Relaxed point defects in BaTeS3 (Pnma)

Each is one defect in a periodic cell, named by the atoms that it adds and removes. Nearby atoms may have rearranged, and its site needn't be the most stable one. Unless it was free, the lattice is the bulk crystal's, which may come from another functional.

Al in place of one Te atom (AlBa12S36Te11, charge +3), loosely relaxed in r2SCAN+rVV10:
60
Lattice="-7.4349 6.9121 0 0 0 10.9809 7.4349 13.8243 0" pbc="T T T"
S -4.6 5.422 0.615
S -4.609 11.839 0.61
S 2.709 12.06 0.615
Ba 1.878 8.691 0.939
Ba 1.845 15.514 0.996
Ba -5.605 8.634 1.127
S -0.883 7.021 1.678
S -0.943 10.261 1.662
S 6.485 13.924 1.664
S -0.881 17.197 1.74
S -0.891 3.353 1.82
S -0.872 13.92 1.819
Te -3.526 5.25 2.731
Te -3.511 12.042 2.715
Te 3.884 12.077 2.684
Te 0.199 5.228 2.815
Te 0.168 12.032 2.822
Te 0.164 19.051 2.778
S 2.812 7.003 3.66
S 2.82 10.244 3.744
S 2.791 17.203 3.673
S 2.764 13.881 3.761
S -4.567 7.028 3.91
S -4.586 10.29 3.913
Ba 5.475 15.53 4.449
Ba -1.758 8.658 4.454
Ba -1.876 15.542 4.535
S 6.416 12.169 4.843
S -0.967 5.304 4.886
S -0.973 11.991 4.913
S 1.132 8.614 6.066
S 1.057 15.596 6.094
S -6.454 8.66 6.205
Ba 1.882 5.345 6.402
Ba 1.95 12.051 6.415
Ba 1.789 18.902 6.384
S -2.727 3.62 7.19
S -2.702 13.673 7.228
S 4.703 13.819 7.227
S 4.722 10.441 7.251
S -3.201 10.116 7.864
S -3.182 6.935 7.97
Te -0.078 8.604 8.092
Al -5.124 8.671 8.095
Te -0.569 1.735 8.192
Te -0.08 15.566 8.181
Te 3.481 15.64 8.235
Te 3.636 8.603 8.287
S -6.488 6.986 9.13
S 0.983 3.381 9.191
S 0.938 6.795 9.229
S 0.897 10.448 9.186
S 1.109 13.78 9.223
S -3.117 8.551 9.266
S 1.005 17.391 9.269
Ba 5.587 11.993 10.066
Ba -1.713 12.341 10.101
Ba -1.722 4.996 10.156
S 4.763 15.616 10.285
S -2.651 15.557 10.371

Al in place of one Te atom (AlBa12S36Te11, charge -2, atomic moments summing to 0.6 μB), loosely relaxed in r2SCAN+rVV10:
60
Lattice="-7.4349 6.9121 0 0 0 10.9809 7.4349 13.8243 0" pbc="T T T"
S 2.736 5.167 0.573
S -4.688 5.084 0.668
S 2.618 12.118 0.656
Ba -5.424 8.653 0.803
Ba 1.71 8.632 0.939
Ba 1.753 15.594 0.968
S 6.587 13.879 1.531
S -0.92 3.284 1.733
S -0.966 13.913 1.743
S -0.949 6.922 1.785
S -0.94 10.293 1.813
S -0.988 17.193 1.773
Te -3.54 5.115 2.726
Te -3.576 12.096 2.664
Te 3.845 12.148 2.691
Te 0.172 5.101 2.806
Te 0.163 19.031 2.755
Te 0.117 12.124 2.862
S -4.628 6.993 3.713
S -4.627 10.243 3.69
S 2.795 10.301 3.741
S 2.725 6.977 3.754
S 2.783 13.973 3.766
S 2.741 17.177 3.832
Ba -1.974 15.518 4.546
Ba -1.909 1.792 4.586
Ba -1.973 8.653 4.682
S 6.429 12.266 4.822
S -0.963 5.109 4.877
S -1.094 12.161 4.917
S -6.514 8.603 6.001
S 0.957 8.708 6.096
S 0.869 15.604 6.124
Ba -5.461 5.383 6.425
Ba 1.854 5.026 6.52
Ba 1.781 12.097 6.47
S -2.316 6.803 7.238
S 4.552 10.468 7.159
S 4.482 13.736 7.216
S -2.938 3.616 7.292
S -2.854 13.724 7.256
S -3.159 10.21 7.363
Te -0.148 1.669 8.116
Te -0.247 8.64 8.177
Te -0.311 15.64 8.189
Te 3.441 8.653 8.268
Te 3.443 15.591 8.292
Al -3.504 8.299 8.469
S -5.281 7.047 9.041
S 0.945 6.859 9.244
S 1.023 10.492 9.244
S 0.774 17.523 9.204
S 0.762 3.511 9.268
S 0.763 13.809 9.257
Ba -1.904 11.813 9.904
Ba -1.885 5.271 10.006
Ba 5.379 12.091 9.982
S 4.582 8.777 10.358
S 4.599 15.507 10.364
S -2.513 8.632 10.459

Al in place of one Te atom (AlBa12S36Te11, atomic moments summing to 0.7 μB), loosely relaxed in r2SCAN+rVV10:
60
Lattice="-7.4349 6.9121 0 0 0 10.9809 7.4349 13.8243 0" pbc="T T T"
S -4.864 5.166 0.632
S 2.714 5.196 0.643
S 2.692 12.085 0.635
Ba -5.558 8.623 0.933
Ba 1.76 8.608 0.982
Ba 1.793 15.534 0.951
S -0.895 3.44 1.535
S -0.941 17.207 1.706
S -0.995 7.034 1.785
S -0.934 10.31 1.768
S -0.95 13.948 1.775
S 6.495 13.939 1.789
Te -3.609 5.162 2.651
Te -3.555 12.103 2.711
Te 3.871 12.075 2.7
Te 0.131 5.194 2.75
Te 0.151 12.122 2.832
Te 0.112 19.003 2.847
S -4.647 6.995 3.71
S 2.737 17.175 3.73
S 2.802 7.036 3.754
S -4.684 10.308 3.796
S 2.751 10.268 3.763
S 2.799 13.909 3.765
Ba -1.9 15.569 4.548
Ba 5.485 15.623 4.462
Ba -1.998 8.621 4.616
S -1.038 5.081 4.828
S 6.362 11.983 4.899
S -0.995 12.092 4.899
S -6.566 8.381 5.922
S 0.871 8.565 6.133
S 0.982 15.471 6.094
Ba 1.866 5.298 6.347
Ba -5.567 5.2 6.447
Ba 1.884 12.133 6.449
S 4.863 13.86 7.227
S -2.79 3.652 7.291
S -3.179 7.079 7.289
S 4.551 10.456 7.298
S -2.822 13.691 7.287
S -2.364 10.475 7.357
Te 0.038 1.716 8.082
Te -0.312 8.637 8.194
Te -0.157 15.504 8.172
Te 3.491 8.603 8.34
Te 3.618 15.596 8.302
Al -3.603 8.918 8.439
S -5.578 10.106 8.871
S 0.73 6.699 9.211
S -6.582 6.771 9.242
S 0.932 13.69 9.248
S 0.915 17.329 9.236
S 0.877 10.36 9.296
Ba -2.156 5.501 9.96
Ba 5.575 12.104 10.045
Ba -1.814 12.077 10.118
S -2.768 15.557 10.39
S 4.686 15.579 10.398
S -2.731 8.713 10.46

Al in place of one Te atom (AlBa12S36Te11, charge +2, atomic moments summing to 0.6 μB), loosely relaxed in r2SCAN+rVV10:
60
Lattice="-7.4349 6.9121 0 0 0 10.9809 7.4349 13.8243 0" pbc="T T T"
S -4.753 5.161 0.575
S 2.708 12.065 0.608
S -4.654 12.076 0.655
Ba 1.824 8.695 0.948
Ba 1.871 15.545 0.947
Ba -5.57 8.774 1.033
S -0.954 7.04 1.638
S 6.611 13.902 1.616
S -0.945 3.395 1.677
S -0.915 17.169 1.713
S -0.914 10.307 1.796
S -0.837 13.933 1.882
Te -3.539 5.203 2.613
Te 0.148 5.22 2.714
Te 3.915 12.087 2.654
Te 0.213 18.987 2.733
Te -3.544 12.137 2.758
Te 0.184 12.065 2.938
S 2.918 17.127 3.643
S -4.684 6.999 3.688
S 2.868 10.259 3.733
S 2.862 13.917 3.739
S 2.75 7.045 3.758
S -4.614 10.33 3.887
Ba -1.881 8.521 4.424
Ba 5.636 15.488 4.413
Ba -1.89 15.526 4.557
S -1.022 5.221 4.784
S 6.501 12.168 4.821
S -1.032 12.04 4.988
S 0.973 8.649 6.038
S 1.038 15.483 6.051
Ba 1.983 18.714 6.239
S -6.24 8.822 6.284
Ba 1.741 5.386 6.421
Ba 1.963 12.074 6.402
S -3.027 6.893 7.112
S -2.579 3.452 7.158
S 4.638 10.359 7.23
S 4.748 13.677 7.201
S -2.809 13.57 7.3
Al -4.676 8.088 7.797
Te -0.233 8.774 8.072
Te -0.098 15.545 8.14
Te 3.623 15.497 8.218
Te -0.285 1.842 8.279
Te 3.572 8.547 8.324
S -3.824 9.917 8.902
S 0.968 17.423 9.141
S 0.669 6.909 9.197
S -6.156 7.064 9.206
S 0.908 10.521 9.171
S 1.075 13.797 9.237
S 0.668 3.699 9.319
Ba -2.044 5.32 9.892
Ba 5.581 11.992 10.026
S -2.663 8.982 10.241
Ba -1.68 12.285 10.212
S 4.807 15.548 10.286
S -2.71 15.551 10.392

Rb in place of one Ba atom (Ba11RbS36Te12, charge -1), loosely relaxed in r2SCAN+rVV10:
60
Lattice="-7.4349 6.9121 0 0 0 10.9809 7.4349 13.8243 0" pbc="T T T"
S -4.681 5.049 0.623
S 2.756 5.305 0.614
S 2.748 12.069 0.611
Rb -5.584 8.632 0.946
Ba 1.832 8.626 0.974
Ba 1.87 15.573 0.976
S -1.02 3.384 1.727
S -0.887 13.937 1.748
S 6.375 13.888 1.735
S -0.919 17.193 1.735
S -0.921 7.006 1.764
S -0.92 10.304 1.753
Te -3.561 5.167 2.711
Te -3.557 12.126 2.699
Te 3.887 12.072 2.695
Te 0.14 5.143 2.792
Te 0.201 12.113 2.807
Te 0.141 19.052 2.778
S -4.669 6.958 3.803
S 2.78 7.024 3.777
S -4.614 10.313 3.776
S 2.772 10.255 3.759
S 2.814 13.909 3.759
S 2.778 17.164 3.771
Ba -1.93 8.626 4.537
Ba -1.899 15.561 4.536
Ba 5.555 15.566 4.537
S -0.973 5.174 4.893
S -0.977 12.131 4.871
S 6.445 12.098 4.872
S -6.404 8.627 6.064
S 0.995 8.635 6.101
S 0.977 15.531 6.119
Ba -5.544 5.202 6.429
Ba 1.901 5.177 6.426
Ba 1.887 12.086 6.433
S -2.823 3.569 7.237
S -2.791 6.833 7.234
S -2.801 10.477 7.25
S 4.637 10.475 7.215
S -2.785 13.734 7.232
S 4.614 13.733 7.2
Te -0.147 1.723 8.128
Te -0.181 8.637 8.174
Te -0.184 15.544 8.191
Te 3.56 8.65 8.29
Te 3.546 15.555 8.282
Te -3.841 8.649 8.356
S 0.89 3.58 9.155
S -6.543 6.777 9.153
S 0.933 6.828 9.239
S 0.939 10.449 9.236
S 0.918 13.723 9.238
S 0.929 17.35 9.259
Ba -1.822 5.182 10.025
Ba -1.821 12.088 10.038
Ba 5.61 12.106 10.001
S 4.724 15.536 10.336
S -2.583 8.67 10.352
S -2.734 15.613 10.367

Rb in place of one Ba atom (Ba11RbS36Te12, charge +1), loosely relaxed in r2SCAN+rVV10:
60
Lattice="-7.4349 6.9121 0 0 0 10.9809 7.4349 13.8243 0" pbc="T T T"
S -4.701 5.023 0.636
S 2.505 5.505 0.571
S 2.644 12.146 0.699
Ba 1.736 8.757 0.883
Rb -5.567 8.379 1.001
Ba 1.833 15.484 1.082
S -0.894 17.177 1.633
S -0.935 3.393 1.655
S -0.952 10.305 1.669
S -0.994 13.925 1.694
S 6.307 13.887 1.719
S -0.921 7.014 1.759
Te -3.579 5.148 2.722
Te -3.511 11.971 2.72
Te 0.11 19.04 2.719
Te 0.141 5.163 2.789
Te 3.867 12.041 2.751
Te 0.085 12.12 2.771
S 2.845 6.968 3.58
S 2.663 10.228 3.727
S -4.699 6.912 3.841
S -4.656 10.225 3.758
S 2.771 17.133 3.774
S 2.861 13.838 3.931
Ba -1.815 1.829 4.439
Ba -1.943 8.53 4.529
Ba -1.948 15.637 4.452
S 6.457 12.046 4.826
S -1.212 12.104 4.788
S -0.981 5.185 4.905
S 0.989 8.645 6.015
S 0.888 15.462 6.051
S 0.957 1.904 6.234
Ba 2.007 5.309 6.345
Ba 1.608 11.967 6.39
Ba 1.862 18.974 6.391
S -2.762 10.463 7.162
S -2.687 13.919 7.191
S -2.843 3.569 7.289
S -2.983 6.863 7.267
S 4.514 10.662 7.255
S 5.378 13.979 7.293
Te -0.238 8.577 8.075
Te -0.272 1.528 8.197
Te -0.148 15.538 8.164
Te 3.497 8.753 8.257
Te 3.487 15.578 8.297
Te -3.842 8.751 8.42
S 0.848 6.714 9.06
S -6.559 6.662 9.188
S 0.827 10.397 9.204
S 0.791 13.644 9.191
S 1.396 17.136 9.208
Ba -1.987 12.052 9.981
Ba -1.884 5.234 10.056
S -5.161 11.022 10.085
Ba 5.519 12.056 10.099
S -2.47 8.545 10.328
S 4.64 8.769 10.331
S 4.575 15.486 10.369

Rb in place of one Ba atom (Ba11RbS36Te12, charge +3), loosely relaxed in r2SCAN+rVV10:
60
Lattice="-7.4349 6.9121 0 0 0 10.9809 7.4349 13.8243 0" pbc="T T T"
S -4.594 5.087 0.566
S -4.641 12.06 0.604
S 2.827 12.222 0.553
Rb -5.624 8.596 0.853
Ba 1.939 8.616 0.883
Ba 2.039 15.639 0.926
S -0.856 10.304 1.657
S -1.472 3.571 1.791
S -0.701 6.981 1.815
S 6.198 13.781 1.76
S -0.758 17.097 1.789
S -1.693 13.741 1.86
Te -3.427 5.12 2.573
Te -3.409 12.22 2.583
Te 3.864 12.133 2.661
Te 0.194 5.077 2.832
Te 0.264 12.045 2.784
Te 0.126 19.044 2.82
S 2.239 10.479 3.62
S -4.302 7.623 3.738
S 2.816 13.962 3.731
S 2.709 6.886 3.784
S 2.822 17.314 3.764
S -5.671 9.06 4.282
Ba -1.502 8.755 4.548
Ba 5.509 15.516 4.585
Ba -1.819 15.567 4.63
S -0.83 5.089 4.939
S 6.447 12.007 4.895
S -0.853 12.074 4.864
S -6.538 8.27 5.988
S 1.216 8.616 6.15
S 1.122 15.508 6.199
Ba 1.897 12.154 6.531
Ba 1.881 18.955 6.482
Ba 1.935 5.351 6.597
S -2.778 6.839 7.123
S -2.858 10.471 7.071
S 4.646 10.502 7.114
S -2.837 3.573 7.189
S 4.634 13.747 7.225
S -2.692 13.773 7.228
Te -3.834 8.642 8.236
Te -0.09 8.676 8.157
Te -0.134 15.602 8.246
Te 3.551 15.573 8.241
Te 3.621 8.696 8.268
Te -0.347 1.816 8.449
S -6.643 6.843 9.203
S 0.979 10.488 9.241
S 0.83 3.631 9.288
S 0.959 6.873 9.287
S 1.021 17.409 9.277
S 0.882 13.802 9.407
Ba -1.834 5.396 9.895
Ba -1.843 12.029 9.908
Ba 5.631 11.994 9.956
S -2.577 8.698 10.243
S 5.018 15.643 10.212
S -2.627 15.683 10.313

Rb in place of one Ba atom (Ba11RbS36Te12, atomic moments summing to 0.6 μB), loosely relaxed in r2SCAN+rVV10:
60
Lattice="-7.4349 6.9121 0 0 0 10.9809 7.4349 13.8243 0" pbc="T T T"
S -4.707 5.052 0.638
S 2.579 5.525 0.587
S 2.682 12.076 0.62
Ba 1.755 8.767 0.872
Rb -5.567 8.38 1.001
Ba 1.82 15.559 0.971
S -0.952 3.364 1.723
S -0.88 6.99 1.741
S -0.96 10.287 1.697
S -0.957 13.905 1.678
S 6.33 13.884 1.727
S -0.95 17.178 1.74
Te -3.582 5.154 2.731
Te -3.458 11.993 2.734
Te 3.859 12.055 2.692
Te 0.148 5.14 2.811
Te 0.14 12.11 2.759
Te 0.091 19.05 2.774
S 2.855 6.969 3.595
S -4.591 10.221 3.736
S 2.704 10.238 3.72
S 2.765 13.879 3.75
S 2.781 17.13 3.76
S -4.699 6.909 3.871
Ba -1.911 8.506 4.525
Ba -1.914 15.585 4.5
Ba 5.543 15.545 4.568
S -1.08 12.14 4.812
S -0.994 5.211 4.905
S 6.433 12.158 4.891
S 1.02 8.621 6.008
S 0.951 15.552 6.103
S 0.985 2.019 6.207
Ba 1.985 5.263 6.342
Ba 1.823 12.076 6.418
Ba 1.857 18.907 6.443
S -2.739 10.419 7.149
S 4.584 10.467 7.2
S 4.573 13.735 7.206
S -2.756 13.755 7.196
S -2.781 3.547 7.255
S -2.967 6.813 7.275
Te -0.21 8.568 8.058
Te -0.196 15.55 8.187
Te -0.105 1.874 8.287
Te 3.507 8.634 8.251
Te 3.523 15.551 8.293
Te -3.816 8.711 8.407
S 0.837 6.687 9.067
S -6.624 6.806 9.114
S 0.847 10.399 9.17
S 0.881 13.711 9.229
S 0.893 17.366 9.282
Ba -1.919 12.046 9.968
Ba 5.544 12.108 9.995
Ba -1.882 5.178 10.063
S -5.102 11.032 10.119
S -2.444 8.524 10.317
S 4.665 8.691 10.32
S 4.685 15.529 10.357

Rb in place of one Ba atom (Ba11RbS36Te12, charge +2, atomic moments summing to 0.6 μB), loosely relaxed in r2SCAN+rVV10:
60
Lattice="-7.4349 6.9121 0 0 0 10.9809 7.4349 13.8243 0" pbc="T T T"
S -4.629 5 0.603
S 2.708 5.295 0.596
S 2.88 12.192 0.627
Rb -5.416 8.626 0.929
Ba 2.013 15.546 0.868
Ba 1.834 8.604 0.971
S -1.678 10.019 1.447
S -0.927 3.397 1.703
S -0.83 14.015 1.704
S 6.535 13.957 1.713
S -0.898 7.011 1.856
S -1.436 17.399 1.862
Te -3.53 5.049 2.701
Te -3.578 12.049 2.654
Te 3.982 12.073 2.708
Te 0.211 5.143 2.817
Te 0.366 12.286 2.781
Te 0.148 19.071 2.781
S 2.846 10.266 3.717
S 2.07 13.727 3.713
S 2.897 16.947 3.687
S -4.757 6.782 3.806
S 2.847 7.006 3.752
S -4.657 10.322 3.857
Ba -1.645 1.829 4.511
Ba -2.022 8.511 4.577
Ba -1.874 15.491 4.563
S -0.948 11.943 4.713
S -0.935 5.073 4.914
S 6.563 12.335 4.908
S 0.905 8.614 6.12
S 0.982 15.652 6.178
S -5.877 8.619 6.333
Ba 1.892 5.342 6.451
Ba 1.809 11.959 6.491
Ba 1.91 18.892 6.478
S 4.507 13.775 6.951
S -2.756 3.588 7.163
S 4.657 10.465 7.185
S -2.728 13.746 7.205
S -2.907 10.491 7.289
S -2.887 6.862 7.372
Te -4.169 8.696 8.108
Te 3.564 15.573 8.143
Te -0.237 1.69 8.231
Te -0.161 15.577 8.25
Te 3.567 8.649 8.26
Te -0.186 8.685 8.258
S 0.81 3.54 9.203
S -6.605 6.759 9.195
S 1.008 13.739 9.21
S 0.889 6.843 9.292
S 0.953 10.485 9.309
S 0.932 17.35 9.391
Ba 5.585 12.072 9.919
Ba -1.813 12.314 9.997
Ba -1.801 5.128 10.064
S 5.005 15.482 10.101
S 4.677 8.696 10.358
S -2.168 9.016 10.775
